Relaxed structures from a DFT study of the Σ27 (552)[1-10] symmetric tilt grain boundary in fcc Al

They can include metastable forms and reference structures, such as a clean host or a free molecule. Learned potentials proposed many of the starting structures, and made any amorphous part.

One form of the boundary (Al124), relaxed in r2SCAN:
124
Lattice="2.8246 0 0 0 20.7568 0 0 0 34.6482" pbc="T T T"
Al 1.412 12.495 0.116
Al 0 6.352 0.408
Al 1.412 0.183 0.716
Al 0 14.807 0.957
Al 1.412 8.661 1.217
Al 0 2.488 1.501
Al 1.412 17.12 1.798
Al 0 10.959 2.037
Al 1.412 4.827 2.305
Al 0 19.42 2.633
Al 1.412 13.257 2.83
Al 0 7.144 3.127
Al 1.412 0.954 3.457
Al 0 15.594 3.679
Al 1.412 9.414 3.936
Al 0 3.269 4.151
Al 1.412 17.913 4.55
Al 0 11.714 4.769
Al 1.412 5.637 4.998
Al 0 20.175 5.39
Al 1.412 14.005 5.492
Al 0 7.864 5.937
Al 1.412 1.775 6.17
Al 0 16.406 6.4
Al 1.412 10.131 6.629
Al 0 4.101 6.741
Al 0 12.422 7.544
Al 1.412 18.637 7.472
Al 1.412 6.496 7.984
Al 1.412 14.76 8.049
Al 0 0.266 8.051
Al 0 4.382 9.289
Al 1.412 10.644 9.288
Al 0 16.874 9.354
Al 1.412 2.043 9.795
Al 0 8.258 9.867
Al 1.412 14.48 10.598
Al 0 20.51 10.709
Al 1.412 6.028 10.939
Al 0 12.154 11.169
Al 1.412 18.243 11.401
Al 0 3.627 11.847
Al 1.412 9.796 11.949
Al 0 16.015 12.341
Al 1.412 1.336 12.57
Al 0 7.535 12.788
Al 1.412 13.647 13.187
Al 0 19.793 13.403
Al 1.412 5.216 13.66
Al 0 11.332 13.882
Al 1.412 17.522 14.212
Al 0 2.879 14.508
Al 1.412 9.041 14.705
Al 0 15.205 15.034
Al 1.412 0.58 15.302
Al 0 6.741 15.54
Al 1.412 12.866 15.838
Al 0 19.04 16.121
Al 1.412 4.428 16.381
Al 0 10.562 16.623
Al 1.412 16.73 16.93
Al 0 2.117 17.223
Al 1.412 8.262 17.44
Al 0 14.405 17.732
Al 1.412 20.573 18.04
Al 0 5.95 18.281
Al 1.412 12.095 18.541
Al 0 18.269 18.825
Al 1.412 3.637 19.123
Al 0 9.798 19.361
Al 1.412 15.93 19.629
Al 0 1.337 19.958
Al 1.412 7.5 20.154
Al 0 13.613 20.451
Al 1.412 19.803 20.781
Al 0 5.163 21.003
Al 1.412 11.342 21.26
Al 0 17.488 21.476
Al 1.412 2.844 21.874
Al 0 9.043 22.093
Al 1.412 15.12 22.322
Al 0 0.582 22.714
Al 1.412 6.752 22.816
Al 0 12.892 23.262
Al 1.412 18.982 23.494
Al 0 4.351 23.724
Al 1.412 10.626 23.954
Al 0 16.655 24.065
Al 1.412 2.12 24.796
Al 0 8.335 24.868
Al 1.412 14.261 25.308
Al 1.412 5.997 25.373
Al 0 20.491 25.375
Al 1.412 10.113 26.612
Al 0 16.375 26.613
Al 0 3.883 26.679
Al 1.412 18.713 27.119
Al 0 12.499 27.191
Al 1.412 6.277 27.922
Al 0 0.247 28.033
Al 1.412 14.729 28.263
Al 0 8.603 28.493
Al 1.412 2.514 28.725
Al 0 17.13 29.171
Al 1.412 10.961 29.273
Al 0 4.742 29.665
Al 1.412 19.421 29.894
Al 0 13.222 30.112
Al 1.412 7.11 30.511
Al 0 0.964 30.727
Al 1.412 15.541 30.984
Al 0 9.425 31.206
Al 1.412 3.235 31.536
Al 0 17.878 31.832
Al 1.412 11.716 32.029
Al 0 5.552 32.358
Al 1.412 20.177 32.626
Al 0 14.015 32.864
Al 1.412 7.891 33.162
Al 0 1.717 33.445
Al 1.412 16.328 33.706
Al 0 10.195 33.947
Al 1.412 4.027 34.255
Al 0 18.64 34.547

One form of the boundary (Al124), relaxed in r2SCAN:
124
Lattice="2.8246 0 0 0 20.7568 0 0 0 34.6132" pbc="T T T"
Al 0 16.651 0.199
Al 1.412 10.523 0.5
Al 0 4.391 0.69
Al 1.412 18.971 0.992
Al 0 12.813 1.33
Al 1.412 6.702 1.538
Al 0 0.534 1.771
Al 1.412 15.121 2.126
Al 0 9 2.399
Al 1.412 2.847 2.562
Al 0 17.427 2.913
Al 1.412 11.285 3.263
Al 0 5.181 3.414
Al 1.412 19.756 3.677
Al 0 13.586 4.052
Al 1.412 7.489 4.296
Al 0 1.311 4.48
Al 1.412 15.88 4.844
Al 1.412 3.614 5.225
Al 0 9.739 5.158
Al 0 18.231 5.589
Al 1.412 12.073 6.003
Al 0 5.985 6.138
Al 1.412 20.533 6.367
Al 0 14.314 6.816
Al 0 2.086 7.203
Al 1.412 8.187 7.204
Al 1.412 16.729 7.468
Al 1.412 4.383 7.816
Al 0 10.541 7.821
Al 0 19.025 8.321
Al 1.412 0.534 9.068
Al 0 6.512 9.13
Al 1.412 12.762 9.076
Al 0 15.29 9.346
Al 1.412 17.563 10.226
Al 1.412 4.173 10.379
Al 0 10.377 10.457
Al 0 1.861 11.025
Al 1.412 8.011 11.099
Al 0 13.919 11.55
Al 1.412 20.2 11.692
Al 0 5.757 12.087
Al 1.412 11.747 12.367
Al 0 17.915 12.57
Al 1.412 3.367 12.979
Al 0 9.457 13.152
Al 1.412 15.599 13.32
Al 0 1.014 13.66
Al 1.412 7.213 13.979
Al 0 13.294 14.272
Al 1.412 19.464 14.459
Al 0 4.909 14.813
Al 1.412 10.992 15.064
Al 0 17.139 15.265
Al 1.412 2.555 15.61
Al 0 8.712 15.9
Al 1.412 14.849 16.099
Al 0 0.24 16.371
Al 1.412 6.423 16.717
Al 0 12.532 16.968
Al 1.412 18.679 17.164
Al 0 4.105 17.505
Al 1.412 10.234 17.807
Al 0 16.366 17.996
Al 1.412 1.786 18.298
Al 0 7.943 18.637
Al 1.412 14.055 18.845
Al 0 20.222 19.078
Al 1.412 5.636 19.433
Al 0 11.757 19.705
Al 1.412 17.91 19.868
Al 0 3.33 20.22
Al 1.412 9.472 20.57
Al 0 15.576 20.72
Al 1.412 1.001 20.984
Al 0 7.171 21.359
Al 1.412 13.268 21.603
Al 0 19.446 21.787
Al 1.412 4.877 22.15
Al 0 11.018 22.465
Al 1.412 17.143 22.531
Al 0 2.526 22.895
Al 1.412 8.684 23.31
Al 0 14.771 23.445
Al 1.412 0.224 23.673
Al 0 6.443 24.122
Al 1.412 12.57 24.51
Al 0 18.671 24.51
Al 1.412 4.028 24.774
Al 0 10.216 25.127
Al 1.412 16.374 25.122
Al 0 1.732 25.627
Al 1.412 7.995 26.383
Al 0 14.245 26.437
Al 1.412 20.222 26.375
Al 0 5.467 26.652
Al 1.412 3.193 27.532
Al 1.412 16.584 27.686
Al 0 10.38 27.764
Al 0 18.895 28.332
Al 1.412 12.745 28.406
Al 0 6.838 28.857
Al 1.412 0.556 28.998
Al 0 15 29.393
Al 1.412 9.009 29.673
Al 0 2.842 29.877
Al 1.412 17.39 30.286
Al 0 11.3 30.459
Al 1.412 5.158 30.626
Al 0 19.743 30.967
Al 1.412 13.544 31.285
Al 0 7.463 31.579
Al 1.412 1.293 31.766
Al 0 15.848 32.12
Al 1.412 9.765 32.371
Al 0 3.617 32.572
Al 1.412 18.202 32.917
Al 0 12.045 33.207
Al 1.412 5.907 33.406
Al 0 20.516 33.678
Al 1.412 14.334 34.024
Al 0 8.224 34.275
Al 1.412 2.078 34.471

One form of the boundary (Al120), relaxed in r2SCAN:
120
Lattice="2.8246 0 0 0 20.7568 0 0 0 33.4593" pbc="T T T"
Al 2.118 8.265 0.096
Al 0.706 2.113 0.462
Al 2.118 16.722 0.706
Al 0.706 10.565 0.905
Al 2.118 4.422 1.246
Al 0.706 19.029 1.54
Al 2.118 12.884 1.74
Al 0.706 6.731 2.019
Al 2.118 0.589 2.387
Al 0.706 15.192 2.584
Al 2.118 9.02 2.818
Al 0.706 2.885 3.177
Al 2.118 17.486 3.446
Al 0.706 11.34 3.604
Al 2.118 5.216 3.943
Al 0.706 19.789 4.247
Al 2.118 13.654 4.465
Al 0.706 7.48 4.77
Al 2.118 1.393 5.161
Al 0.706 15.916 5.319
Al 2.118 9.8 5.489
Al 0.706 3.74 5.855
Al 2.118 18.198 6.199
Al 0.706 12.115 6.29
Al 2.118 5.969 6.771
Al 0.706 20.476 6.91
Al 2.118 14.353 7.267
Al 0.706 8.324 7.468
Al 2.118 10.601 8.127
Al 0.706 16.611 8.062
Al 0.706 2.389 8.164
Al 0.706 12.767 9.124
Al 2.118 0.222 9.16
Al 0.706 6.233 9.226
Al 0.706 18.702 9.82
Al 2.118 3.974 10.021
Al 0.706 10.097 10.377
Al 2.118 16.347 10.516
Al 0.706 1.737 10.998
Al 2.118 7.819 11.089
Al 0.706 14.118 11.433
Al 2.118 20.178 11.799
Al 0.706 5.538 11.969
Al 2.118 11.772 12.126
Al 0.706 17.859 12.518
Al 2.118 3.276 12.823
Al 0.706 9.41 13.04
Al 2.118 15.595 13.345
Al 0.706 0.962 13.683
Al 2.118 7.108 13.842
Al 0.706 13.263 14.11
Al 2.118 19.398 14.47
Al 0.706 4.814 14.704
Al 2.118 10.968 14.9
Al 0.706 17.109 15.269
Al 2.118 2.506 15.548
Al 0.706 8.651 15.748
Al 2.118 14.801 16.041
Al 0.706 0.186 16.383
Al 2.118 6.344 16.582
Al 0.706 12.492 16.825
Al 2.118 18.644 17.192
Al 0.706 4.035 17.435
Al 2.118 10.192 17.635
Al 0.706 16.334 17.976
Al 2.118 1.728 18.269
Al 0.706 7.873 18.47
Al 2.118 14.026 18.749
Al 0.706 20.168 19.117
Al 2.118 5.564 19.313
Al 0.706 11.737 19.547
Al 2.118 17.872 19.907
Al 0.706 3.27 20.175
Al 2.118 9.417 20.334
Al 0.706 15.54 20.673
Al 2.118 0.968 20.977
Al 0.706 7.103 21.194
Al 2.118 13.276 21.5
Al 0.706 19.364 21.891
Al 2.118 4.841 22.048
Al 0.706 10.957 22.218
Al 2.118 17.017 22.584
Al 0.706 2.559 22.929
Al 2.118 8.641 23.02
Al 0.706 14.788 23.501
Al 2.118 0.281 23.64
Al 0.706 6.404 23.997
Al 2.118 12.433 24.198
Al 2.118 4.146 24.792
Al 0.706 10.156 24.857
Al 2.118 18.368 24.894
Al 2.118 7.99 25.853
Al 0.706 20.534 25.89
Al 2.118 14.524 25.955
Al 2.118 2.055 26.549
Al 0.706 16.783 26.75
Al 2.118 10.66 27.107
Al 0.706 4.409 27.246
Al 2.118 19.02 27.727
Al 0.706 12.937 27.818
Al 2.118 6.639 28.162
Al 0.706 0.578 28.529
Al 2.118 15.219 28.699
Al 0.706 8.985 28.856
Al 2.118 2.898 29.247
Al 0.706 17.481 29.552
Al 2.118 11.347 29.77
Al 0.706 5.162 30.074
Al 2.118 19.795 30.413
Al 0.706 13.649 30.572
Al 2.118 7.494 30.84
Al 0.706 1.359 31.199
Al 2.118 15.943 31.434
Al 0.706 9.789 31.63
Al 2.118 3.648 31.998
Al 0.706 18.251 32.277
Al 2.118 12.106 32.478
Al 0.706 5.956 32.771
Al 2.118 20.57 33.112
Al 0.706 14.413 33.312

The cleaved cell (Al120), relaxed in r2SCAN:
120
Lattice="2.8246 0 0 0 20.7568 0 0 0 46.4593" pbc="T T F"
Al 2.131 0.061 6.662
Al 0.718 18.559 7.42
Al 2.131 3.981 7.674
Al 0.718 10.135 7.926
Al 2.131 16.32 8.186
Al 0.718 1.715 8.409
Al 2.131 7.881 8.708
Al 0.718 14.077 8.958
Al 2.131 20.181 9.323
Al 0.718 5.615 9.435
Al 2.131 11.804 9.67
Al 0.718 17.893 10.115
Al 2.131 3.281 10.334
Al 0.718 9.467 10.588
Al 2.131 15.604 10.893
Al 0.718 0.995 11.155
Al 2.131 7.14 11.374
Al 0.718 13.292 11.648
Al 2.131 19.446 12
Al 0.718 4.835 12.171
Al 2.131 10.992 12.42
Al 0.718 17.125 12.794
Al 2.131 2.519 13.042
Al 0.718 8.669 13.265
Al 2.131 14.819 13.575
Al 0.718 0.222 13.892
Al 2.131 6.345 14.069
Al 0.718 12.503 14.338
Al 2.131 18.673 14.718
Al 0.718 4.049 14.921
Al 2.131 10.209 15.124
Al 0.718 16.368 15.493
Al 2.131 1.75 15.767
Al 0.718 7.889 15.945
Al 2.131 14.053 16.255
Al 0.718 20.193 16.615
Al 2.131 5.585 16.787
Al 0.718 11.754 17.035
Al 2.131 17.9 17.43
Al 0.718 3.297 17.656
Al 2.131 9.431 17.799
Al 0.718 15.546 18.157
Al 2.131 0.983 18.471
Al 0.718 7.122 18.664
Al 2.131 13.286 18.965
Al 0.718 19.369 19.43
Al 2.131 4.867 19.517
Al 0.718 10.965 19.675
Al 2.131 17.005 20.053
Al 0.718 2.605 20.398
Al 2.131 8.667 20.474
Al 0.718 14.791 20.949
Al 2.131 0.343 21.111
Al 0.718 6.45 21.456
Al 2.131 12.454 21.648
Al 2.131 4.204 22.249
Al 0.718 10.186 22.296
Al 2.131 18.418 22.299
Al 2.131 8.034 23.311
Al 0.718 20.552 23.34
Al 2.131 14.546 23.4
Al 2.131 2.083 23.96
Al 0.718 16.816 24.155
Al 2.131 10.722 24.528
Al 0.718 4.424 24.682
Al 2.131 19.033 25.145
Al 0.718 12.983 25.251
Al 2.131 6.654 25.588
Al 0.718 0.595 25.941
Al 2.131 15.243 26.116
Al 0.718 9.006 26.229
Al 2.131 2.916 26.649
Al 0.718 17.496 26.957
Al 2.131 11.37 27.164
Al 0.718 5.179 27.467
Al 2.131 19.81 27.8
Al 0.718 13.669 27.977
Al 2.131 7.526 28.214
Al 0.718 1.373 28.582
Al 2.131 15.964 28.839
Al 0.718 9.825 29.018
Al 2.131 3.672 29.365
Al 0.718 18.267 29.662
Al 2.131 12.132 29.879
Al 0.718 5.993 30.134
Al 2.131 20.584 30.473
Al 0.718 14.436 30.711
Al 2.131 8.298 30.923
Al 0.718 2.14 31.268
Al 2.131 16.739 31.553
Al 0.718 10.6 31.742
Al 2.131 4.455 32.038
Al 0.718 19.029 32.37
Al 2.131 12.906 32.581
Al 0.718 6.746 32.848
Al 2.131 0.587 33.153
Al 0.718 15.206 33.423
Al 2.131 9.056 33.645
Al 0.718 2.916 33.936
Al 2.131 17.523 34.289
Al 0.718 11.37 34.458
Al 2.131 5.233 34.763
Al 0.718 19.821 35.071
Al 2.131 13.691 35.321
Al 0.718 7.526 35.55
Al 2.131 1.387 35.82
Al 0.718 15.98 36.128
Al 2.131 9.826 36.33
Al 0.718 3.686 36.602
Al 2.131 18.318 37.028
Al 0.718 12.116 37.13
Al 2.131 6.009 37.51
Al 0.718 20.588 37.742
Al 2.131 14.419 38.05
Al 0.718 8.264 38.251
Al 2.131 2.079 38.496
Al 0.718 16.686 38.782
Al 2.131 10.495 39.022
Al 0.718 4.335 39.256
Al 0.718 12.752 39.797

The cleaved cell (Al120), relaxed in r2SCAN:
120
Lattice="2.8246 0 0 0 20.7568 0 0 0 46.4593" pbc="T T F"
Al 2.117 0.046 6.675
Al 0.704 6.224 6.9
Al 0.704 18.549 7.444
Al 2.117 3.967 7.684
Al 0.704 10.151 7.936
Al 2.116 16.308 8.205
Al 0.704 1.715 8.414
Al 2.116 7.871 8.66
Al 0.704 14.066 8.972
Al 2.116 20.174 9.339
Al 0.704 5.564 9.57
Al 2.116 11.792 9.69
Al 0.704 17.879 10.133
Al 2.116 3.253 10.366
Al 0.704 9.439 10.576
Al 2.116 15.59 10.905
Al 0.704 0.971 11.172
Al 2.116 7.135 11.379
Al 0.704 13.276 11.66
Al 2.116 19.423 12.021
Al 0.704 4.808 12.245
Al 2.116 10.972 12.428
Al 0.704 17.105 12.81
Al 2.116 2.489 13.067
Al 0.704 8.656 13.275
Al 2.116 14.802 13.592
Al 0.703 0.198 13.914
Al 2.116 6.347 14.105
Al 0.704 12.487 14.345
Al 2.116 18.652 14.734
Al 0.703 4.035 14.956
Al 2.116 10.197 15.145
Al 0.704 16.352 15.506
Al 2.115 1.735 15.789
Al 0.703 7.881 15.971
Al 2.116 14.037 16.273
Al 0.703 20.176 16.632
Al 2.115 5.574 16.811
Al 0.704 11.743 17.052
Al 2.116 17.88 17.441
Al 0.702 3.285 17.688
Al 2.115 9.424 17.826
Al 0.704 15.537 18.177
Al 2.115 0.97 18.481
Al 0.702 7.106 18.688
Al 2.116 13.278 18.986
Al 0.703 19.363 19.419
Al 2.114 4.856 19.549
Al 0.703 10.96 19.692
Al 2.118 17.011 20.075
Al 0.7 2.587 20.417
Al 2.115 8.66 20.493
Al 0.702 14.793 20.965
Al 2.108 0.319 21.119
Al 0.702 6.445 21.484
Al 2.114 12.456 21.674
Al 2.111 4.191 22.265
Al 0.701 10.187 22.307
Al 2.099 18.414 22.336
Al 2.118 8.037 23.328
Al 2.105 14.562 23.407
Al 0.69 20.555 23.358
Al 2.102 2.079 23.984
Al 0.69 16.816 24.184
Al 2.107 10.703 24.544
Al 0.69 4.403 24.709
Al 2.101 19.034 25.171
Al 0.692 12.967 25.254
Al 2.098 6.636 25.593
Al 0.687 0.588 25.966
Al 2.102 15.231 26.127
Al 0.688 8.984 26.241
Al 2.1 2.898 26.679
Al 0.689 17.488 26.978
Al 2.101 11.351 27.178
Al 0.687 5.16 27.486
Al 2.1 19.803 27.828
Al 0.688 13.654 27.98
Al 2.1 7.5 28.227
Al 0.687 1.362 28.621
Al 2.1 15.953 28.851
Al 0.687 9.799 29.023
Al 2.099 3.656 29.39
Al 0.687 18.256 29.69
Al 2.099 12.115 29.884
Al 0.687 5.968 30.157
Al 2.099 20.573 30.507
Al 0.687 14.415 30.711
Al 2.099 8.271 30.938
Al 0.686 2.128 31.313
Al 2.099 16.724 31.562
Al 0.686 10.577 31.741
Al 2.098 4.422 32.08
Al 0.686 19.017 32.393
Al 2.098 12.884 32.588
Al 0.686 6.716 32.866
Al 2.098 0.581 33.187
Al 0.685 15.19 33.427
Al 2.098 9.029 33.649
Al 0.685 2.91 34.017
Al 2.097 17.511 34.302
Al 0.685 11.343 34.456
Al 2.097 5.199 34.787
Al 0.685 19.81 35.087
Al 2.097 13.662 35.313
Al 0.685 7.507 35.549
Al 2.097 1.38 35.861
Al 0.684 15.952 36.126
Al 2.096 9.791 36.329
Al 0.683 3.711 36.759
Al 2.096 18.283 37.036
Al 0.683 12.082 37.123
Al 2.097 5.977 37.478
Al 0.684 20.552 37.747
Al 2.095 14.38 38.041
Al 0.684 8.218 38.256
Al 2.095 2.058 38.524
Al 0.683 16.648 38.785
Al 2.096 10.45 39.022
Al 0.684 12.71 39.784
